Relaxed structures from a DFT study of the reaction AsH3(g) → AsH2* + H* (dissociative adsorption) at the two atoms of one dimer (bare Si and bare Si) on clean Si0.25Ge0.75(001)-2×1, strained to the lattice of Si (−3.0%)

They can include metastable forms and reference structures, such as a clean host or a free molecule. Learned potentials proposed many of the starting structures, and made any amorphous part.

A slab (Ge83H32Si29), relaxed in r2SCAN+rVV10 with the first 64 atoms held:
144
Lattice="15.3748 0 0 0 15.3748 0 0 0 22.5" pbc="T T F"
H 1.922 0.773 6
H 5.766 0.773 6
H 9.609 0.773 6
H 13.453 0.773 6
H 1.922 3.07 6
H 5.766 3.07 6
H 9.609 3.07 6
H 13.453 3.07 6
H 1.922 4.617 6
H 9.609 4.617 6
H 13.453 4.617 6
H 5.766 4.654 6.033
H 1.922 6.914 6
H 5.766 6.877 6.033
H 9.609 6.914 6
H 13.453 6.914 6
H 1.922 8.461 6
H 5.766 8.461 6
H 9.609 8.461 6
H 13.453 8.498 6.033
H 13.453 10.72 6.033
H 1.922 10.758 6
H 5.766 10.758 6
H 9.609 10.758 6
H 1.922 12.342 6.033
H 5.766 12.342 6.033
H 9.609 12.305 6
H 13.453 12.305 6
H 1.922 14.564 6.033
H 5.766 14.564 6.033
H 9.609 14.601 6
H 13.453 14.601 6
Ge 1.922 1.922 7.026
Ge 5.766 1.922 7.026
Ge 9.609 1.922 7.026
Ge 13.453 1.922 7.026
Ge 1.922 5.766 7.026
Si 5.766 5.766 7.026
Ge 9.609 5.766 7.026
Ge 13.453 5.766 7.026
Ge 1.922 9.609 7.026
Ge 5.766 9.609 7.026
Ge 9.609 9.609 7.026
Si 13.453 9.609 7.026
Si 1.922 13.453 7.026
Si 5.766 13.453 7.026
Ge 9.609 13.453 7.026
Ge 13.453 13.453 7.026
Ge 0 1.922 8.456
Ge 3.844 1.922 8.456
Si 7.687 1.922 8.456
Ge 11.531 1.922 8.456
Ge 0 5.766 8.456
Si 3.844 5.766 8.456
Ge 7.687 5.766 8.456
Ge 11.531 5.766 8.456
Ge 0 9.609 8.456
Ge 3.844 9.609 8.456
Ge 7.687 9.609 8.456
Si 11.531 9.609 8.456
Ge 0 13.453 8.456
Ge 3.844 13.453 8.456
Si 7.687 13.453 8.456
Ge 11.531 13.453 8.456
Si 7.663 0.002 9.794
Si 11.556 11.506 9.818
Ge 3.866 0.001 9.908
Ge 11.61 0.001 9.911
Si 15.354 0.003 9.868
Ge 7.611 3.816 9.874
Ge 11.536 3.843 9.906
Ge 15.295 3.846 9.901
Ge 3.859 3.876 9.868
Ge 0.029 7.686 9.908
Ge 3.878 7.658 9.886
Ge 7.689 7.684 9.9
Ge 11.598 7.71 9.876
Ge 3.831 11.529 9.9
Si 15.354 11.529 9.863
Ge 7.648 11.56 9.876
Ge 1.894 3.864 11.236
Si 1.872 11.504 11.207
Ge 9.647 11.523 11.208
Ge 9.575 15.333 11.184
Si 1.889 15.361 11.187
Ge 9.556 3.827 11.251
Si 1.962 7.722 11.255
Ge 9.655 7.712 11.276
Ge 13.432 11.532 11.303
Si 13.523 0.026 11.358
Ge 5.729 3.848 11.419
Ge 13.412 3.818 11.445
Ge 5.794 7.681 11.4
Ge 13.495 7.68 11.401
Ge 5.743 11.549 11.398
Ge 5.832 15.373 11.355
Ge 1.909 1.882 12.597
Ge 9.57 1.87 12.647
Si 1.928 9.629 12.573
Si 9.618 9.637 12.625
Ge 1.927 13.441 12.571
Si 9.584 13.441 12.581
Ge 1.927 5.812 12.66
Ge 9.631 5.751 12.686
Si 13.45 1.869 12.824
Ge 13.458 9.632 12.845
Ge 13.455 13.478 12.786
Ge 5.73 1.904 12.88
Ge 5.798 5.776 12.912
Ge 13.506 5.768 12.92
Ge 5.784 9.615 12.865
Ge 5.787 13.471 12.891
Si 7.828 13.346 14.146
Ge 11.421 13.626 14.13
Si 3.718 1.779 14.17
Ge 11.481 1.779 14.185
Ge 0.023 2.04 14.196
Ge 3.738 9.521 14.17
Ge 11.434 9.502 14.204
Ge 0.122 9.682 14.17
Ge 7.809 9.747 14.216
Ge 0.063 13.288 14.203
Si 3.754 13.639 14.156
Ge 7.716 2.01 14.307
Si 0.109 5.644 14.258
Ge 7.782 5.657 14.333
Ge 3.794 5.914 14.29
Ge 11.504 5.92 14.301
Ge 2.865 3.821 15.025
Si 1.002 7.641 14.952
Si 8.728 7.709 14.993
Ge 2.874 11.612 14.993
Ge 10.512 11.578 15.01
Ge 0.973 15.361 15.025
Si 8.69 15.35 14.951
Ge 10.604 3.838 15.082
Si 8.22 11.608 15.732
Ge 3.352 0.012 15.813
Si 10.932 7.74 15.777
Ge 0.501 3.844 15.858
Ge 3.251 7.755 15.886
Ge 0.53 11.487 15.874
Ge 10.963 15.366 15.86
Ge 8.242 3.814 15.967

A slab (Ge83H32Si29), relaxed in r2SCAN+rVV10 with the first 64 atoms held:
144
Lattice="15.3748 0 0 0 15.3748 0 0 0 22.5" pbc="T T F"
H 1.922 0.773 6
H 5.766 0.773 6
H 9.609 0.773 6
H 13.453 0.773 6
H 1.922 3.07 6
H 5.766 3.07 6
H 9.609 3.07 6
H 13.453 3.07 6
H 1.922 4.617 6
H 9.609 4.617 6
H 13.453 4.617 6
H 5.766 4.654 6.033
H 1.922 6.914 6
H 5.766 6.877 6.033
H 9.609 6.914 6
H 13.453 6.914 6
H 1.922 8.461 6
H 5.766 8.461 6
H 9.609 8.461 6
H 13.453 8.498 6.033
H 13.453 10.72 6.033
H 1.922 10.758 6
H 5.766 10.758 6
H 9.609 10.758 6
H 1.922 12.342 6.033
H 5.766 12.342 6.033
H 9.609 12.305 6
H 13.453 12.305 6
H 1.922 14.564 6.033
H 5.766 14.564 6.033
H 9.609 14.601 6
H 13.453 14.601 6
Ge 1.922 1.922 7.026
Ge 5.766 1.922 7.026
Ge 9.609 1.922 7.026
Ge 13.453 1.922 7.026
Ge 1.922 5.766 7.026
Si 5.766 5.766 7.026
Ge 9.609 5.766 7.026
Ge 13.453 5.766 7.026
Ge 1.922 9.609 7.026
Ge 5.766 9.609 7.026
Ge 9.609 9.609 7.026
Si 13.453 9.609 7.026
Si 1.922 13.453 7.026
Si 5.766 13.453 7.026
Ge 9.609 13.453 7.026
Ge 13.453 13.453 7.026
Ge 0 1.922 8.456
Ge 3.844 1.922 8.456
Si 7.687 1.922 8.456
Ge 11.531 1.922 8.456
Ge 0 5.766 8.456
Si 3.844 5.766 8.456
Ge 7.687 5.766 8.456
Ge 11.531 5.766 8.456
Ge 0 9.609 8.456
Ge 3.844 9.609 8.456
Ge 7.687 9.609 8.456
Si 11.531 9.609 8.456
Ge 0 13.453 8.456
Ge 3.844 13.453 8.456
Si 7.687 13.453 8.456
Ge 11.531 13.453 8.456
Si 7.636 0.001 9.811
Si 11.58 11.507 9.823
Si 15.373 11.529 9.846
Ge 3.827 0 9.901
Ge 11.568 0.001 9.911
Si 15.322 0.003 9.879
Ge 7.676 3.817 9.868
Ge 11.614 3.846 9.901
Ge 15.358 3.844 9.899
Ge 3.921 3.873 9.87
Ge 3.832 7.657 9.876
Ge 7.641 7.685 9.906
Ge 11.546 7.712 9.875
Ge 15.356 7.686 9.915
Ge 3.856 11.529 9.909
Ge 7.671 11.557 9.865
Ge 9.638 3.848 11.227
Ge 1.965 3.855 11.235
Si 1.919 7.716 11.249
Si 1.88 11.502 11.193
Ge 9.664 11.53 11.201
Ge 9.543 15.34 11.214
Si 1.859 15.356 11.197
Ge 9.597 7.727 11.283
Ge 13.477 11.534 11.297
Si 13.468 0.03 11.359
Ge 5.808 3.845 11.416
Ge 5.727 7.677 11.399
Ge 13.431 7.681 11.403
Ge 5.788 11.542 11.399
Ge 5.777 15.367 11.356
Ge 13.493 3.823 11.451
Ge 1.92 1.877 12.609
Ge 9.588 1.916 12.637
Ge 1.924 5.803 12.65
Si 1.918 9.63 12.556
Si 9.619 9.656 12.63
Ge 1.924 13.427 12.569
Si 9.584 13.428 12.6
Ge 9.644 5.759 12.676
Si 13.449 1.872 12.829
Ge 13.445 9.64 12.841
Ge 13.452 13.477 12.779
Ge 5.729 1.903 12.88
Ge 5.781 5.772 12.909
Ge 13.49 5.775 12.926
Ge 5.764 9.606 12.868
Ge 5.78 13.464 12.891
Ge 11.431 13.306 14.142
Ge 0.029 1.798 14.198
Si 3.733 2.015 14.194
Ge 11.492 2.046 14.209
Si 0.113 5.931 14.232
Ge 0.113 9.484 14.153
Ge 7.795 9.539 14.215
Ge 11.43 9.729 14.209
Ge 3.71 9.754 14.162
Si 3.744 13.326 14.153
Ge 0.056 13.599 14.204
Si 7.814 13.552 14.162
Ge 7.738 1.776 14.263
Ge 3.783 5.596 14.294
Ge 11.494 5.647 14.322
Ge 7.788 5.903 14.291
Ge 0.952 3.865 15.022
Ge 2.813 7.67 15.039
Si 10.536 7.691 14.972
Ge 1.005 11.556 15.034
Si 8.705 11.576 14.96
Ge 2.869 15.355 14.991
Ge 10.526 15.36 14.989
Ge 8.676 3.822 15.145
Si 0.515 7.7 15.745
Si 8.24 15.29 15.728
Si 8.338 7.746 15.758
Ge 3.375 11.58 15.837
Ge 0.519 0.013 15.884
Ge 3.307 3.739 15.878
Ge 11.073 3.8 15.947
Ge 10.975 11.55 15.868

A slab (Ge83H32Si29), relaxed in r2SCAN+rVV10 with the first 64 atoms held:
144
Lattice="15.3748 0 0 0 15.3748 0 0 0 25" pbc="T T F"
H 1.922 0.773 6
H 5.766 0.773 6
H 9.609 0.773 6
H 13.453 0.773 6
H 1.922 3.07 6
H 5.766 3.07 6
H 9.609 3.07 6
H 13.453 3.07 6
H 1.922 4.617 6
H 9.609 4.617 6
H 13.453 4.617 6
H 5.766 4.654 6.033
H 1.922 6.914 6
H 5.766 6.877 6.033
H 9.609 6.914 6
H 13.453 6.914 6
H 1.922 8.461 6
H 5.766 8.461 6
H 9.609 8.461 6
H 13.453 8.498 6.033
H 13.453 10.72 6.033
H 1.922 10.758 6
H 5.766 10.758 6
H 9.609 10.758 6
H 1.922 12.342 6.033
H 5.766 12.342 6.033
H 9.609 12.305 6
H 13.453 12.305 6
H 1.922 14.564 6.033
H 5.766 14.564 6.033
H 9.609 14.601 6
H 13.453 14.601 6
Ge 1.922 1.922 7.026
Ge 5.766 1.922 7.026
Ge 9.609 1.922 7.026
Ge 13.453 1.922 7.026
Ge 1.922 5.766 7.026
Si 5.766 5.766 7.026
Ge 9.609 5.766 7.026
Ge 13.453 5.766 7.026
Ge 1.922 9.609 7.026
Ge 5.766 9.609 7.026
Ge 9.609 9.609 7.026
Si 13.453 9.609 7.026
Si 1.922 13.453 7.026
Si 5.766 13.453 7.026
Ge 9.609 13.453 7.026
Ge 13.453 13.453 7.026
Ge 0 1.922 8.456
Ge 3.844 1.922 8.456
Si 7.687 1.922 8.456
Ge 11.531 1.922 8.456
Ge 0 5.766 8.456
Si 3.844 5.766 8.456
Ge 7.687 5.766 8.456
Ge 11.531 5.766 8.456
Ge 0 9.609 8.456
Ge 3.844 9.609 8.456
Ge 7.687 9.609 8.456
Si 11.531 9.609 8.456
Ge 0 13.453 8.456
Ge 3.844 13.453 8.456
Si 7.687 13.453 8.456
Ge 11.531 13.453 8.456
Si 7.663 0.002 9.796
Si 11.557 11.506 9.816
Ge 3.866 0 9.908
Ge 11.611 0.001 9.912
Si 15.355 0.002 9.869
Ge 7.611 3.817 9.875
Ge 11.533 3.843 9.907
Ge 15.294 3.846 9.9
Ge 3.858 3.878 9.868
Ge 0.03 7.687 9.909
Ge 3.878 7.658 9.886
Ge 7.689 7.683 9.9
Ge 11.598 7.709 9.877
Ge 3.832 11.529 9.902
Si 15.355 11.529 9.864
Ge 7.648 11.559 9.876
Ge 1.893 3.866 11.235
Si 1.872 11.506 11.207
Ge 9.648 11.517 11.206
Ge 9.576 15.329 11.184
Si 1.89 15.361 11.189
Ge 9.554 3.823 11.257
Si 1.963 7.722 11.253
Ge 9.655 7.708 11.276
Ge 13.432 11.533 11.303
Ge 5.832 0 11.357
Si 13.525 0.027 11.358
Ge 13.41 3.817 11.445
Ge 5.728 3.85 11.419
Ge 5.795 7.682 11.401
Ge 13.497 7.68 11.401
Ge 5.744 11.551 11.399
Ge 1.908 1.885 12.593
Si 1.927 9.63 12.571
Si 9.617 9.634 12.625
Ge 1.926 13.441 12.575
Si 9.585 13.434 12.577
Ge 9.566 1.864 12.653
Ge 1.926 5.813 12.661
Ge 9.629 5.75 12.69
Si 13.449 1.868 12.823
Ge 13.455 9.633 12.844
Ge 13.454 13.479 12.787
Ge 5.727 1.907 12.881
Ge 5.796 5.777 12.913
Ge 13.506 5.767 12.919
Ge 5.783 9.617 12.865
Ge 5.789 13.474 12.892
Si 7.832 13.352 14.14
Ge 11.42 13.63 14.13
Si 3.714 1.781 14.169
Ge 11.481 1.781 14.185
Ge 0.024 2.037 14.191
Ge 3.737 9.52 14.167
Ge 11.431 9.502 14.204
Ge 0.12 9.678 14.166
Ge 7.809 9.748 14.215
Ge 0.06 13.284 14.209
Si 3.757 13.643 14.159
Ge 7.71 2.016 14.315
Si 0.107 5.639 14.258
Ge 7.779 5.662 14.335
Ge 3.792 5.917 14.293
Ge 11.505 5.926 14.301
Ge 2.864 3.824 15.027
Si 0.996 7.637 14.953
Si 8.728 7.712 14.996
Ge 2.875 11.613 14.989
Ge 10.512 11.581 15.007
Ge 0.972 15.357 15.027
Si 8.686 15.358 14.953
Ge 10.605 3.841 15.078
Si 8.22 11.613 15.727
Ge 3.351 0.015 15.814
Si 10.933 7.742 15.781
Ge 0.498 3.839 15.855
Ge 3.244 7.758 15.885
Ge 0.533 11.479 15.875
Ge 10.958 15.369 15.859
Ge 8.245 3.821 15.97

A slab (AsGe83H35Si29), relaxed in r2SCAN+rVV10 with the first 64 atoms held:
148
Lattice="15.3748 0 0 0 15.3748 0 0 0 25" pbc="T T F"
H 1.922 0.773 6
H 5.766 0.773 6
H 9.609 0.773 6
H 13.453 0.773 6
H 1.922 3.07 6
H 5.766 3.07 6
H 9.609 3.07 6
H 13.453 3.07 6
H 1.922 4.617 6
H 9.609 4.617 6
H 13.453 4.617 6
H 5.766 4.654 6.033
H 1.922 6.914 6
H 5.766 6.877 6.033
H 9.609 6.914 6
H 13.453 6.914 6
H 1.922 8.461 6
H 5.766 8.461 6
H 9.609 8.461 6
H 13.453 8.498 6.033
H 13.453 10.72 6.033
H 1.922 10.758 6
H 5.766 10.758 6
H 9.609 10.758 6
H 1.922 12.342 6.033
H 5.766 12.342 6.033
H 9.609 12.305 6
H 13.453 12.305 6
H 1.922 14.564 6.033
H 5.766 14.564 6.033
H 9.609 14.601 6
H 13.453 14.601 6
Ge 1.922 1.922 7.026
Ge 5.766 1.922 7.026
Ge 9.609 1.922 7.026
Ge 13.453 1.922 7.026
Ge 1.922 5.766 7.026
Si 5.766 5.766 7.026
Ge 9.609 5.766 7.026
Ge 13.453 5.766 7.026
Ge 1.922 9.609 7.026
Ge 5.766 9.609 7.026
Ge 9.609 9.609 7.026
Si 13.453 9.609 7.026
Si 1.922 13.453 7.026
Si 5.766 13.453 7.026
Ge 9.609 13.453 7.026
Ge 13.453 13.453 7.026
Ge 0 1.922 8.456
Ge 3.844 1.922 8.456
Si 7.687 1.922 8.456
Ge 11.531 1.922 8.456
Ge 0 5.766 8.456
Si 3.844 5.766 8.456
Ge 7.687 5.766 8.456
Ge 11.531 5.766 8.456
Ge 0 9.609 8.456
Ge 3.844 9.609 8.456
Ge 7.687 9.609 8.456
Si 11.531 9.609 8.456
Ge 0 13.453 8.456
Ge 3.844 13.453 8.456
Si 7.687 13.453 8.456
Ge 11.531 13.453 8.456
Si 7.665 0.002 9.794
Si 11.561 11.507 9.817
Ge 3.865 0.001 9.907
Ge 11.609 0 9.913
Si 15.351 0.002 9.871
Ge 7.618 3.817 9.878
Ge 11.54 3.84 9.904
Ge 15.293 3.847 9.903
Ge 3.858 3.877 9.869
Ge 0.023 7.686 9.909
Ge 3.873 7.658 9.883
Ge 7.69 7.684 9.897
Ge 11.598 7.709 9.873
Ge 3.83 11.53 9.899
Si 15.353 11.529 9.866
Ge 7.655 11.559 9.878
Ge 1.892 3.867 11.238
Si 1.873 11.508 11.209
Ge 9.657 11.517 11.21
Ge 9.573 15.328 11.188
Si 1.889 15.361 11.188
Ge 9.567 3.817 11.255
Si 1.957 7.722 11.252
Ge 9.656 7.701 11.268
Ge 13.431 11.53 11.309
Ge 5.832 0.004 11.352
Si 13.521 0.025 11.363
Ge 5.73 3.854 11.416
Ge 5.789 7.684 11.391
Ge 13.491 7.682 11.404
Ge 5.744 11.552 11.393
Ge 13.409 3.821 11.451
Ge 1.907 1.883 12.595
Si 1.924 9.629 12.567
Si 9.628 9.628 12.612
Ge 1.93 13.443 12.58
Si 9.585 13.434 12.582
Ge 9.568 1.861 12.656
Ge 9.632 5.742 12.673
Ge 1.918 5.817 12.667
Si 13.442 1.868 12.828
Ge 13.448 13.477 12.794
Ge 5.73 1.911 12.876
Ge 5.797 5.784 12.906
Ge 13.48 5.772 12.928
Ge 5.783 9.617 12.854
Ge 13.436 9.63 12.855
Ge 5.786 13.477 12.883
Si 7.823 13.362 14.139
Ge 11.413 13.623 14.144
Si 3.718 1.788 14.165
Ge 11.474 1.788 14.197
Ge 0.022 2.028 14.193
Ge 3.738 9.532 14.157
Ge 11.413 9.476 14.222
Ge 0.116 9.676 14.16
Ge 7.83 9.742 14.161
Ge 0.061 13.279 14.209
Si 3.765 13.649 14.163
Ge 7.706 2.026 14.314
Si 0.091 5.631 14.262
Ge 7.809 5.687 14.275
Ge 3.797 5.919 14.288
Ge 11.477 5.958 14.314
Ge 2.866 3.828 15.025
Si 0.979 7.631 14.953
Ge 2.882 11.622 14.99
Ge 10.496 11.569 15
Ge 0.975 15.351 15.027
Si 8.679 15.366 14.957
Ge 10.592 3.858 15.072
Si 8.6 7.735 15.218
Si 8.198 11.601 15.695
Ge 3.356 0.025 15.813
Ge 0.501 3.831 15.855
Ge 8.228 3.854 15.935
Si 10.934 7.748 15.855
Ge 3.233 7.766 15.865
Ge 0.542 11.473 15.87
Ge 10.953 15.37 15.864
H 5.888 7.861 17.196
As 7.391 7.818 17.316
H 7.649 8.977 18.233
H 7.574 6.665 18.257

A slab (AsGe83H35Si29), relaxed in r2SCAN+rVV10 with the first 64 atoms held:
148
Lattice="15.3748 0 0 0 15.3748 0 0 0 25" pbc="T T F"
H 1.922 0.773 6
H 5.766 0.773 6
H 9.609 0.773 6
H 13.453 0.773 6
H 1.922 3.07 6
H 5.766 3.07 6
H 9.609 3.07 6
H 13.453 3.07 6
H 1.922 4.617 6
H 9.609 4.617 6
H 13.453 4.617 6
H 5.766 4.654 6.033
H 1.922 6.914 6
H 5.766 6.877 6.033
H 9.609 6.914 6
H 13.453 6.914 6
H 1.922 8.461 6
H 5.766 8.461 6
H 9.609 8.461 6
H 13.453 8.498 6.033
H 13.453 10.72 6.033
H 1.922 10.758 6
H 5.766 10.758 6
H 9.609 10.758 6
H 1.922 12.342 6.033
H 5.766 12.342 6.033
H 9.609 12.305 6
H 13.453 12.305 6
H 1.922 14.564 6.033
H 5.766 14.564 6.033
H 9.609 14.601 6
H 13.453 14.601 6
Ge 1.922 1.922 7.026
Ge 5.766 1.922 7.026
Ge 9.609 1.922 7.026
Ge 13.453 1.922 7.026
Ge 1.922 5.766 7.026
Si 5.766 5.766 7.026
Ge 9.609 5.766 7.026
Ge 13.453 5.766 7.026
Ge 1.922 9.609 7.026
Ge 5.766 9.609 7.026
Ge 9.609 9.609 7.026
Si 13.453 9.609 7.026
Si 1.922 13.453 7.026
Si 5.766 13.453 7.026
Ge 9.609 13.453 7.026
Ge 13.453 13.453 7.026
Ge 0 1.922 8.456
Ge 3.844 1.922 8.456
Si 7.687 1.922 8.456
Ge 11.531 1.922 8.456
Ge 0 5.766 8.456
Si 3.844 5.766 8.456
Ge 7.687 5.766 8.456
Ge 11.531 5.766 8.456
Ge 0 9.609 8.456
Ge 3.844 9.609 8.456
Ge 7.687 9.609 8.456
Si 11.531 9.609 8.456
Ge 0 13.453 8.456
Ge 3.844 13.453 8.456
Si 7.687 13.453 8.456
Ge 11.531 13.453 8.456
Si 7.663 0.002 9.794
Si 11.56 11.506 9.816
Ge 3.866 0.001 9.908
Ge 11.607 0 9.913
Si 15.351 0.003 9.869
Ge 7.618 3.817 9.878
Ge 11.539 3.839 9.904
Ge 15.293 3.848 9.903
Ge 3.859 3.878 9.869
Ge 0.024 7.686 9.908
Ge 3.875 7.658 9.884
Ge 7.689 7.684 9.898
Ge 11.597 7.709 9.872
Ge 3.832 11.53 9.9
Si 15.353 11.529 9.865
Ge 7.654 11.559 9.879
Ge 1.892 3.868 11.238
Si 1.873 11.508 11.207
Ge 9.656 11.516 11.212
Ge 9.572 15.326 11.188
Si 1.888 15.362 11.186
Ge 9.567 3.815 11.256
Si 1.959 7.723 11.252
Ge 9.655 7.699 11.268
Ge 13.431 11.529 11.306
Ge 5.832 0.003 11.355
Si 13.52 0.026 11.361
Ge 13.408 3.82 11.45
Ge 5.731 3.855 11.417
Ge 5.789 7.687 11.393
Ge 13.491 7.68 11.401
Ge 5.745 11.554 11.396
Ge 1.905 1.884 12.593
Si 1.924 9.63 12.566
Si 9.63 9.625 12.612
Ge 1.923 13.444 12.578
Si 9.585 13.433 12.583
Ge 9.567 1.858 12.659
Ge 9.633 5.74 12.672
Ge 1.917 5.818 12.669
Si 13.441 1.868 12.826
Ge 13.438 9.628 12.849
Ge 13.447 13.477 12.789
Ge 5.73 1.912 12.878
Ge 5.798 5.785 12.907
Ge 13.48 5.771 12.925
Ge 5.785 9.62 12.859
Ge 5.786 13.478 12.89
Si 7.827 13.36 14.144
Ge 11.416 13.625 14.139
Si 3.715 1.793 14.162
Ge 11.476 1.785 14.197
Ge 0.02 2.026 14.19
Ge 3.736 9.54 14.158
Ge 11.418 9.47 14.218
Ge 0.116 9.674 14.156
Ge 7.835 9.743 14.165
Ge 0.054 13.277 14.209
Si 3.758 13.655 14.161
Ge 7.705 2.027 14.319
Si 0.088 5.629 14.263
Ge 7.812 5.686 14.274
Ge 3.797 5.924 14.291
Ge 11.478 5.958 14.313
Ge 2.86 3.833 15.02
Si 0.977 7.629 14.951
Ge 2.871 11.629 14.99
Ge 10.515 11.567 14.998
Ge 0.968 15.349 15.026
Si 8.682 15.367 14.959
Ge 10.598 3.857 15.07
Si 8.602 7.732 15.22
Si 8.22 11.599 15.698
Ge 3.349 0.029 15.811
Ge 0.497 3.829 15.855
Ge 8.238 3.857 15.938
Si 10.938 7.747 15.856
Ge 3.23 7.772 15.865
Ge 0.53 11.471 15.87
Ge 10.957 15.368 15.865
H 5.871 7.83 17.16
As 7.373 7.847 17.304
H 7.573 9.07 18.147
H 7.583 6.76 18.317
